Relaxed structures from a DFT study of one Sn atom on free-standing monolayer 1T-SnS2 with one S vacancy in the upper face

They can include metastable forms and reference structures, such as a clean host or a free molecule. Learned potentials proposed many of the starting structures, and made any amorphous part.

A slab (S31Sn17), relaxed in r2SCAN+rVV10:
48
Lattice="14.6204 0 0 -7.3102 12.6617 0 0 0 17" pbc="T T F"
S 0.12 2.209 6.517
S 3.886 2.243 6.613
S 5.293 11.426 6.609
S -5.382 11.637 6.701
S 10.929 2.169 6.835
S 1.837 5.284 6.802
S -0.002 8.436 6.84
S -1.785 11.609 6.832
S 7.405 2.144 6.869
S -1.836 5.284 6.863
S 9.156 5.328 6.912
S 5.562 5.367 6.854
S -3.648 8.442 6.86
S 3.668 8.416 6.879
S 1.836 11.629 6.917
S 7.331 8.579 7.044
Sn 12.924 0.927 7.648
Sn 2.074 1.138 7.805
Sn 0.013 4.239 8.25
Sn 3.711 4.272 8.221
Sn 5.564 1.061 8.266
Sn 7.339 4.263 8.343
Sn -1.813 7.419 8.324
Sn 1.834 7.397 8.308
Sn 3.663 10.522 8.346
Sn -3.648 10.572 8.278
Sn 0.012 10.552 8.335
Sn 9.16 1.061 8.388
Sn 10.974 4.251 8.371
Sn 5.499 7.422 8.4
Sn 9.153 7.449 8.406
Sn 7.311 10.668 8.6
S 3.586 0.097 9.618
S 1.775 2.949 9.552
S 5.467 3.168 9.726
S 7.285 0.039 9.812
S 9.158 3.176 9.82
S 0.04 6.318 9.753
S 3.634 6.253 9.778
S -3.629 6.355 9.81
S -1.816 9.531 9.775
S 1.82 9.48 9.792
S -1.771 3.424 9.935
S 7.321 6.333 9.851
S 5.308 9.41 9.927
S -5.287 9.498 9.896
S 3.476 12.562 9.986
Sn 13.163 0.876 10.483

A slab (S31Sn17), relaxed in r2SCAN+rVV10:
48
Lattice="14.6204 0 0 -7.3102 12.6617 0 0 0 17" pbc="T T F"
S -5.314 11.366 6.321
S 3.917 2.294 6.608
S 0.069 2.162 6.844
S 7.488 2.153 6.931
S -3.625 8.318 6.861
S -1.859 11.654 6.926
S -1.794 5.234 7.003
S 1.796 5.279 7.021
S 5.517 5.32 7.002
S 9.162 5.253 6.996
S 0.001 8.442 6.979
S 7.282 8.438 7.038
S 5.275 11.632 6.989
S 3.641 8.439 7.058
S 1.817 11.622 7.072
Sn 2.053 0.894 7.243
S 11.108 2.06 7.171
Sn 5.629 1.13 8.21
Sn -3.743 10.457 8.186
Sn 7.348 4.247 8.447
Sn 3.66 4.263 8.397
Sn -1.827 7.392 8.419
Sn 9.134 7.366 8.432
Sn 11.004 4.2 8.524
Sn -0.018 4.254 8.521
Sn 1.82 7.414 8.497
Sn 5.477 7.411 8.524
Sn -0.006 10.554 8.476
Sn 3.65 10.553 8.549
Sn 7.268 10.608 8.452
Sn 9.206 1.042 8.559
Sn 12.914 0.944 8.665
S 3.018 0.156 9.404
S 5.418 3.07 9.8
S -1.928 9.592 9.808
S 7.186 0.067 9.895
S 7.315 6.302 9.945
S 10.961 6.335 9.895
S -0.029 6.405 9.934
S -5.266 9.42 9.871
S 1.754 3.232 9.977
S 9.102 3.167 9.968
S 3.656 6.276 9.95
S 1.803 9.505 9.976
S 5.422 9.455 10.014
S -1.762 3.325 10.067
S 3.585 12.618 10.089
Sn 0.779 0.936 10.679

A slab (S31Sn17), relaxed in r2SCAN+rVV10:
48
Lattice="14.6204 0 0 -7.3102 12.6617 0 0 0 17" pbc="T T F"
S -5.488 11.467 6.516
S -0.098 2.377 6.612
S 7.276 8.189 6.612
S 5.428 11.524 6.706
S 3.689 2.127 6.835
S -3.686 8.442 6.801
S 3.604 8.418 6.831
S -0.038 8.46 6.838
S 7.313 2.083 6.911
S 5.431 5.191 6.868
S 9.144 5.176 6.853
S -1.89 5.29 6.879
S 1.808 5.271 6.916
S -1.849 11.624 6.861
S 1.793 11.614 6.859
S 11.043 2.037 7.048
Sn 1.617 1.018 7.649
Sn 7.226 10.31 7.805
Sn 9.12 7.326 8.22
Sn -3.679 10.545 8.249
Sn -0.064 4.243 8.348
Sn 7.299 4.188 8.341
Sn 5.414 7.327 8.265
Sn -1.855 7.388 8.306
Sn 1.788 7.39 8.333
Sn -0.013 10.536 8.321
Sn 3.636 10.549 8.28
Sn 5.471 1.046 8.37
Sn 9.151 1.024 8.406
Sn 3.614 4.213 8.387
Sn 10.954 4.204 8.4
Sn 12.861 1.014 8.612
S 5.568 9.52 9.618
S 8.943 9.664 9.552
S 7.286 6.357 9.725
S 5.447 3.157 9.818
S 3.667 6.348 9.81
S -0.044 6.361 9.791
S 10.874 6.403 9.778
S -1.892 9.482 9.751
S 1.818 9.483 9.774
S -0.026 12.641 9.808
S 9.1 3.17 9.851
S -1.85 3.38 9.931
S -3.491 12.497 9.934
S 3.522 12.504 9.9
S 1.796 3.383 9.986
Sn 1.455 0.837 10.484

A slab (S31Sn17), relaxed in r2SCAN+rVV10:
48
Lattice="14.6204 0 0 -7.3102 12.6617 0 0 0 17" pbc="T T F"
Sn 9.109 9.403 6.162
S 10.752 2.248 7.523
S -0.069 2.175 7.599
S -5.298 11.465 7.598
S 5.424 11.63 7.586
S -1.821 5.302 7.736
S 0.027 8.387 7.726
S 3.69 8.39 7.747
S 1.822 11.59 7.677
S 7.222 2.14 7.763
S 1.855 5.253 7.765
S 9.077 5.395 7.827
S -3.686 8.421 7.785
S -1.81 11.583 7.778
S 3.602 2.073 7.889
S 5.474 5.302 7.851
S 7.364 8.58 7.96
Sn 12.596 1.161 8.712
Sn 9.089 1.051 9.137
Sn 3.685 10.563 9.118
Sn 0.005 4.171 9.169
Sn 10.941 4.25 9.173
Sn 1.839 7.37 9.208
Sn 0.032 10.535 9.175
Sn 5.468 1.034 9.278
Sn 3.631 4.182 9.298
Sn 7.279 4.222 9.277
Sn -1.721 7.32 9.278
Sn -3.605 10.553 9.296
Sn 1.754 1.021 9.433
Sn 5.404 7.381 9.367
Sn 9.141 7.393 9.428
Sn 7.353 10.786 9.52
S 11.084 0.068 10.484
S 12.78 3.015 10.511
S 9.152 3.157 10.643
S 1.852 9.511 10.622
S 7.373 0.001 10.665
S -3.604 6.268 10.722
S 0.038 6.267 10.698
S 3.607 6.298 10.75
S -1.777 9.442 10.663
S 5.319 9.472 10.744
S 5.485 3.152 10.754
S 1.757 3.26 10.777
S 7.284 6.338 10.786
S -5.289 9.43 10.838
S -3.479 12.547 10.811

A slab (S31Sn17), relaxed in r2SCAN+rVV10:
48
Lattice="14.6204 0 0 -7.3102 12.6617 0 0 0 17" pbc="T T F"
Sn 14.256 0.222 6.053
S -5.64 11.693 7.408
S 0.08 2.193 7.596
S 3.822 2.215 7.589
S 7.305 8.239 7.571
S 5.463 11.506 7.608
S 5.486 5.273 7.741
S -3.652 8.332 7.666
S -1.721 11.668 7.669
S 7.436 2.097 7.804
S 9.218 5.179 7.801
S 1.814 5.313 7.809
S 3.618 8.442 7.806
S -0.009 8.455 7.787
S -1.827 5.26 7.852
S 1.848 11.622 7.851
S 11.192 1.987 8.098
Sn 7.279 10.338 8.841
Sn 1.984 1.19 8.869
Sn -3.652 10.56 9.064
Sn 5.541 1.065 9.157
Sn 3.679 4.261 9.202
Sn 5.461 7.347 9.197
Sn 9.164 7.339 9.15
Sn -1.847 7.407 9.235
Sn -0.02 10.568 9.237
Sn 7.34 4.208 9.261
Sn 1.816 7.398 9.267
Sn 9.189 1.049 9.386
Sn 11 4.193 9.385
Sn -0.019 4.312 9.37
Sn 3.574 10.531 9.368
Sn 12.929 0.988 9.823
S 3.55 0.09 10.507
S 8.997 9.562 10.493
S 1.843 3.067 10.604
S 5.591 9.548 10.589
S -1.907 9.551 10.645
S 7.24 0.003 10.723
S 5.455 3.142 10.662
S 3.675 6.325 10.718
S -3.692 6.405 10.72
S 7.324 6.377 10.657
S 9.137 3.175 10.821
S 0.005 6.414 10.768
S 1.764 9.46 10.768
S -1.795 3.365 10.947
S 3.515 12.541 10.946

A slab (S31Sn17), relaxed in r2SCAN+rVV10:
48
Lattice="14.6204 0 0 -7.3102 12.6617 0 0 0 17" pbc="T T F"
S 5.456 11.485 6.515
S 0.06 2.396 6.608
S 7.308 8.203 6.608
S -5.461 11.534 6.695
S 10.896 2.142 6.835
S -3.637 8.432 6.826
S 0.003 8.475 6.837
S 3.652 8.457 6.8
S 7.274 2.098 6.91
S 5.442 5.19 6.852
S 9.154 5.205 6.866
S -1.844 5.287 6.914
S 1.855 5.306 6.878
S -1.824 11.63 6.855
S 1.816 11.639 6.861
S 3.546 2.054 7.042
Sn 12.97 1.035 7.648
Sn 7.361 10.325 7.798
Sn 5.465 7.342 8.219
Sn 3.645 10.56 8.248
Sn 7.286 4.204 8.341
Sn 0.027 4.258 8.345
Sn 9.171 7.342 8.261
Sn -1.824 7.405 8.331
Sn 1.82 7.404 8.306
Sn -3.67 10.564 8.271
Sn -0.022 10.551 8.321
Sn 5.435 1.04 8.403
Sn 9.115 1.062 8.371
Sn 3.631 4.218 8.399
Sn 10.97 4.229 8.386
Sn 1.728 1.026 8.6
S 5.644 9.679 9.548
S 9.018 9.537 9.611
S 7.299 6.374 9.723
S 9.137 3.173 9.818
S 0.008 6.376 9.79
S 3.711 6.417 9.776
S 10.917 6.364 9.807
S -1.854 9.498 9.77
S 1.858 9.497 9.751
S -0.009 12.656 9.807
S 5.485 3.184 9.851
S 1.813 3.388 9.926
S -3.558 12.519 9.893
S 3.456 12.514 9.935
S -1.833 3.402 9.985
Sn 13.125 0.854 10.485

A slab (S31Sn17), relaxed in r2SCAN+rVV10:
48
Lattice="14.6204 0 0 -7.3102 12.6617 0 0 0 17" pbc="T T F"
Sn -0.002 0.319 6.139
S 5.514 11.51 7.44
S 7.308 8.183 7.511
S -5.529 11.518 7.451
S -0.004 2.319 7.622
S -3.636 8.468 7.739
S 3.629 8.466 7.734
S 7.306 2.109 7.821
S 5.437 5.193 7.775
S 9.177 5.194 7.776
S 1.803 5.29 7.849
S -0.004 8.477 7.775
S -1.829 11.627 7.761
S 1.816 11.628 7.757
S 3.558 2.068 7.94
S 11.053 2.069 7.936
S -1.809 5.29 7.85
Sn 7.304 10.325 8.686
Sn 5.454 7.344 9.14
Sn 9.161 7.345 9.144
Sn -3.596 10.565 9.237
Sn -0.003 10.572 9.229
Sn 3.59 10.567 9.226
Sn 5.457 1.065 9.296
Sn 9.155 1.065 9.292
Sn 3.633 4.218 9.316
Sn 7.307 4.206 9.265
Sn 10.982 4.216 9.316
Sn -1.827 7.409 9.253
Sn 1.821 7.41 9.251
Sn -0.003 4.325 9.401
Sn 12.897 1.049 9.519
Sn 1.716 1.052 9.527
S 5.62 9.624 10.452
S 8.992 9.622 10.453
S 7.306 6.386 10.633
S 7.307 0.008 10.706
S 3.706 6.4 10.705
S 10.91 6.397 10.707
S -1.837 9.502 10.707
S 1.834 9.503 10.702
S 5.486 3.192 10.762
S 9.129 3.191 10.761
S -0.003 6.427 10.776
S -3.533 12.532 10.795
S 3.525 12.531 10.788
S -1.826 3.339 10.857
S 1.822 3.349 10.861

A slab (S31Sn17), relaxed in r2SCAN+rVV10:
48
Lattice="14.6204 0 0 -7.3102 12.6617 0 0 0 17" pbc="T T F"
S 5.457 11.485 6.514
S 0.062 2.394 6.611
S 7.31 8.205 6.609
S -5.46 11.534 6.698
S 10.897 2.143 6.835
S -3.635 8.431 6.827
S 0.005 8.474 6.838
S 3.653 8.457 6.798
S 7.274 2.099 6.911
S 5.443 5.19 6.852
S 9.155 5.206 6.867
S -1.842 5.285 6.917
S 1.856 5.305 6.879
S -1.823 11.63 6.856
S 1.817 11.639 6.86
S 3.546 2.052 7.045
Sn 12.97 1.034 7.649
Sn 7.362 10.327 7.801
Sn 5.466 7.341 8.219
Sn 3.645 10.559 8.246
Sn 7.288 4.203 8.343
Sn 0.029 4.257 8.348
Sn 9.174 7.342 8.262
Sn -1.822 7.404 8.333
Sn 1.822 7.403 8.306
Sn -3.669 10.564 8.273
Sn -0.02 10.551 8.321
Sn 5.436 1.039 8.405
Sn 9.116 1.062 8.369
Sn 3.633 4.217 8.399
Sn 10.972 4.227 8.388
Sn 1.727 1.026 8.605
S 5.644 9.679 9.548
S 9.02 9.536 9.613
S 7.301 6.374 9.723
S 1.86 9.496 9.75
S 9.138 3.172 9.819
S 0.011 6.375 9.791
S 3.713 6.416 9.776
S 10.919 6.364 9.809
S -1.852 9.498 9.771
S -0.007 12.655 9.807
S 5.486 3.184 9.851
S 1.816 3.389 9.929
S -3.555 12.518 9.896
S 3.458 12.512 9.932
S -1.831 3.399 9.987
Sn 13.128 0.85 10.486

A slab (S31Sn17), relaxed in r2SCAN+rVV10:
48
Lattice="14.6204 0 0 -7.3102 12.6617 0 0 0 17" pbc="T T F"
S -5.344 11.66 6.515
S 3.877 2.246 6.611
S 5.224 11.536 6.612
S 0.065 2.178 6.707
S 1.842 5.311 6.832
S -0.014 8.442 6.839
S 7.335 8.383 6.836
S -1.823 11.611 6.8
S 7.421 2.134 6.853
S -1.831 5.281 6.861
S 5.551 5.342 6.868
S 9.183 5.266 6.912
S -3.66 8.429 6.862
S 3.67 8.439 6.916
S 1.804 11.632 6.88
S 11.087 2.059 7.048
Sn 7.258 10.732 7.649
Sn 2.015 1.228 7.804
Sn 5.546 1.079 8.22
Sn -3.64 10.554 8.247
Sn 0.013 4.216 8.28
Sn 7.353 4.226 8.343
Sn 3.693 4.289 8.266
Sn -1.8 7.383 8.323
Sn 1.826 7.397 8.334
Sn 0.005 10.553 8.307
Sn 3.625 10.574 8.347
Sn 9.167 1.053 8.401
Sn 11.019 4.203 8.408
Sn 5.491 7.405 8.388
Sn 9.16 7.379 8.371
Sn 12.882 0.996 8.61
S 3.433 0.063 9.551
S 1.87 3.058 9.617
S 5.468 3.152 9.725
S 7.222 0.021 9.778
S -3.629 6.342 9.81
S 0.028 6.325 9.774
S 3.668 6.292 9.811
S 7.321 6.345 9.819
S -1.827 9.538 9.751
S 1.8 9.498 9.791
S 9.135 3.175 9.852
S -1.737 3.337 9.9
S -5.236 9.416 9.933
S 3.479 12.553 9.931
S 5.3 9.394 9.986
Sn 7.335 10.962 10.485

A slab (S31Sn17), relaxed in r2SCAN+rVV10:
48
Lattice="14.6204 0 0 -7.3102 12.6617 0 0 0 17" pbc="T T F"
S 3.865 2.172 6.027
S 7.37 8.244 6.029
S -5.55 11.655 6.069
S 0.033 2.121 6.181
S 1.917 5.296 6.173
S 5.529 5.259 6.162
S -3.612 8.366 6.184
S 0.025 8.436 6.225
S 3.691 8.369 6.173
S -1.732 11.622 6.184
S 5.499 11.588 6.181
S 7.481 2.016 6.289
S -1.823 5.24 6.308
S 9.314 5.19 6.29
S 1.869 11.635 6.308
S 11.21 1.98 6.595
Sn 2.031 1.186 7.304
Sn 7.308 10.326 7.305
Sn 0.12 4.241 7.631
Sn 3.729 4.231 7.637
Sn 5.519 7.332 7.637
Sn -3.631 10.547 7.588
Sn 3.706 10.453 7.631
Sn 5.568 1.033 7.654
Sn 7.327 4.221 7.682
Sn 9.209 7.338 7.654
Sn -1.781 7.387 7.721
Sn 1.861 7.377 7.673
Sn 0.031 10.526 7.72
Sn 9.213 1.001 7.849
Sn 11.059 4.198 7.85
Sn 13.091 0.893 8.058
S 3.559 0.068 8.991
S 9.04 9.561 8.992
S 1.916 3.068 9.052
S 5.432 3.101 9.131
S 3.716 6.306 9.127
S 7.35 6.422 9.132
S 5.619 9.484 9.053
S -3.64 6.398 9.209
S 0.083 6.35 9.16
S 1.861 9.43 9.16
S -1.81 9.496 9.152
S -0.041 12.63 9.208
S 9.222 3.127 9.39
S -1.837 3.338 9.507
S 3.51 12.598 9.506
Sn 11.05 2.071 10.973

A slab (S31Sn17), relaxed in r2SCAN+rVV10:
48
Lattice="14.6204 0 0 -7.3102 12.6617 0 0 0 17" pbc="T T F"
Sn 12.853 1.246 6.173
S 7.312 8.206 7.41
S -5.449 11.532 7.48
S 5.446 11.55 7.451
S 0.024 2.27 7.6
S -3.645 8.427 7.621
S -0.003 8.472 7.637
S 3.626 8.463 7.615
S 5.448 5.178 7.661
S 9.19 5.172 7.708
S -1.85 5.264 7.746
S 1.81 5.277 7.705
S -1.815 11.631 7.658
S 1.813 11.642 7.689
S 3.572 2.053 7.839
S 7.33 2.079 7.758
S 11.123 2.024 7.981
Sn 7.353 10.351 8.596
Sn 5.456 7.345 9.018
Sn -1.827 7.421 9.131
Sn 1.817 7.394 9.11
Sn 9.153 7.356 9.058
Sn -0.033 10.541 9.129
Sn -3.671 10.566 9.064
Sn 3.616 10.562 9.11
Sn 5.439 1.039 9.213
Sn 3.622 4.205 9.199
Sn 7.293 4.195 9.166
Sn -0.011 4.284 9.233
Sn 9.095 0.993 9.288
Sn 10.991 4.289 9.3
Sn 1.74 0.983 9.408
Sn 12.945 1.014 9.76
S 5.634 9.638 10.344
S 9.002 9.564 10.402
S 7.3 6.369 10.526
S -0.006 6.406 10.619
S 3.703 6.395 10.574
S 10.902 6.43 10.644
S -1.869 9.501 10.573
S 1.828 9.481 10.573
S 5.482 3.178 10.661
S 9.149 3.164 10.658
S 1.803 3.369 10.73
S -3.532 12.496 10.703
S -0.05 12.627 10.659
S -1.829 3.405 10.827
S 3.49 12.494 10.771

A slab (S31Sn17), relaxed in r2SCAN+rVV10:
48
Lattice="14.6204 0 0 -7.3102 12.6617 0 0 0 17" pbc="T T F"
Sn 12.783 1.219 6.198
S 10.786 2.254 7.432
S 5.518 11.54 7.436
S 7.369 8.276 7.454
S 1.848 11.592 7.53
S 7.257 2.104 7.626
S 5.472 5.197 7.633
S 9.192 5.266 7.628
S -3.603 8.434 7.636
S 0.05 8.433 7.601
S 3.676 8.425 7.566
S -5.413 11.592 7.648
S -1.805 11.616 7.644
S -1.741 5.231 7.69
S 1.854 5.221 7.705
S 3.606 2.05 7.874
S -0.097 2.069 7.864
Sn 7.397 10.37 8.729
Sn 9.177 1.042 8.987
Sn 5.512 7.353 9.002
Sn 3.675 10.576 8.982
Sn 7.34 4.205 9.083
Sn 11.025 4.198 9.1
Sn 9.208 7.34 9.079
Sn -1.778 7.389 9.105
Sn 1.869 7.384 9.077
Sn -3.598 10.539 9.123
Sn 0.032 10.539 9.055
Sn 5.534 1.041 9.182
Sn 3.686 4.214 9.216
Sn 0.042 4.257 9.252
Sn 1.95 1.002 9.579
Sn 13.382 0.837 9.998
S 5.616 9.622 10.362
S 9.19 3.131 10.499
S 7.343 6.349 10.511
S 1.901 9.515 10.494
S 9.09 9.515 10.476
S 3.637 12.632 10.47
S 0.129 12.651 10.518
S 5.568 3.178 10.633
S -3.63 6.312 10.572
S 0.044 6.4 10.602
S 3.751 6.417 10.558
S -1.77 9.475 10.558
S -1.823 3.241 10.713
S 1.87 3.455 10.801
S -3.349 12.474 10.771

A slab (S31Sn17), relaxed in r2SCAN+rVV10:
48
Lattice="14.6204 0 0 -7.3102 12.6617 0 0 0 17" pbc="T T F"
S -4.588 11.797 6.409
S -0.132 2.299 6.893
S 4.962 11.386 7.02
S 7.203 8.294 7.051
S -3.604 8.374 7.132
S -1.832 5.221 7.322
S 9.113 5.229 7.316
Sn 0.81 0.147 7.389
S 5.452 5.23 7.424
S 3.517 8.341 7.385
S 0.002 8.433 7.371
S 1.67 11.617 7.427
S -1.656 11.691 7.394
S 10.944 2.041 7.489
S 7.307 2.145 7.478
S 1.856 5.177 7.493
S 3.66 2.141 7.707
Sn 6.929 10.442 8.222
Sn -3.627 10.567 8.441
Sn 9.131 7.447 8.599
Sn -1.845 7.367 8.735
Sn -0.047 4.162 8.818
Sn 10.952 4.223 8.825
Sn 5.424 7.378 8.764
Sn 3.486 10.532 8.79
Sn 9.12 1.053 8.944
Sn 7.34 4.268 8.904
Sn 1.756 7.336 8.887
Sn -0.038 10.529 8.926
Sn 12.708 0.941 9.009
Sn 5.587 1.09 9.004
Sn 3.715 4.284 9.032
Sn 2.158 1.189 9.547
S -5.585 9.76 9.77
S 5.534 9.599 10.106
S 10.883 6.423 10.17
S 7.34 6.494 10.199
S -1.984 9.478 10.173
S -1.842 3.269 10.333
S -0.075 6.29 10.287
S 7.336 0.024 10.444
S 9.156 3.232 10.364
S 3.692 6.404 10.392
S 1.781 9.447 10.355
S 3.49 12.527 10.411
S 5.563 3.243 10.467
S -3.414 12.473 10.475
S 1.78 3.343 10.591
